Relaxed structures: Fm-3m Al(100) on Pm-3m BaNbO3(100)

2 cells of Al(100) on 1 of BaNbO3(100), with [010] along [010]; the film is strained by +2.8% and +2.8% in the plane and −2.7% along its normal. The learned potential PET-MAD placed the film on the substrate, for up to three pairs of terminations. DFT then relaxed up to 6 Å on each side of the interface, with the rest of the substrate held and the rest of the film rigid, and the same atoms of each slab alone.

The interface (Al12Ba3Nb3O9), relaxed in r2SCAN+rVV10:
27
Lattice="4.0871 0 0 0 4.0871 0 0 0 35.84" pbc="T T F"
O 2.041 2.039 6.924
Ba 0.006 4.086 7.009
O 0 2.042 8.938
Nb 2.043 2.041 8.938
O 2.045 4.084 8.937
O 2.043 2.043 10.989
Ba 4.085 4.083 11.023
O 4.086 2.042 13.008
O 2.043 4.085 13.008
Nb 2.043 2.042 13.059
O 2.043 2.042 15.019
Ba 0 4.086 15.119
O 0 2.042 17.058
O 2.044 4.086 17.058
Nb 2.044 2.042 17.208
Al 0.001 2.042 19.099
Al 2.045 4.086 19.099
Al 0.002 4.086 21.095
Al 2.046 2.043 21.21
Al 0.003 2.043 23.167
Al 2.046 4.086 23.167
Al 2.046 2.043 25.259
Al 0.003 4.086 25.259
Al 0.004 2.042 27.226
Al 2.048 4.086 27.226
Al 2.048 2.041 29.211
Al 0.004 4.085 29.211

The strained slab of Fm-3m Al(100) alone (Al12), relaxed in r2SCAN+rVV10:
12
Lattice="4.0871 0 0 0 4.0871 0 0 0 23.04" pbc="T T F"
Al 2.056 0.002 6.41
Al 0.013 2.045 6.41
Al 0.013 0.002 8.414
Al 2.056 2.045 8.414
Al 2.056 0.002 10.396
Al 0.012 2.046 10.396
Al 0.012 0.002 12.505
Al 2.055 2.046 12.505
Al 2.057 0.002 14.472
Al 0.013 2.046 14.472
Al 0.013 0.001 16.458
Al 2.057 2.045 16.458

The interface (Al12Ba3Nb3O9), relaxed in r2SCAN+rVV10:
27
Lattice="4.0871 0 0 0 4.0871 0 0 0 38.4" pbc="T T F"
O 0.001 2.045 7.509
O 2.042 4.086 7.508
Nb 2.044 2.044 7.577
O 2.045 2.043 9.514
Ba 4.085 4.085 9.471
O 2.046 0 11.57
O 0.002 2.044 11.571
Nb 2.045 2.043 11.576
Ba 0.002 0 13.637
O 2.045 2.043 13.624
O 0.002 2.043 15.643
O 2.045 4.087 15.643
Nb 2.045 2.043 15.706
O 2.045 2.043 17.59
Ba 0.002 0 17.851
Al 4.084 2.041 21.056
Al 2.041 4.085 21.056
Al 2.04 2.041 23.033
Al 4.084 4.085 23.04
Al 4.083 2.041 25.001
Al 2.04 4.085 25.001
Al 2.04 2.041 27.118
Al 4.083 4.084 27.118
Al 4.085 2.04 29.085
Al 2.041 4.084 29.085
Al 2.041 2.039 31.071
Al 4.085 4.083 31.071
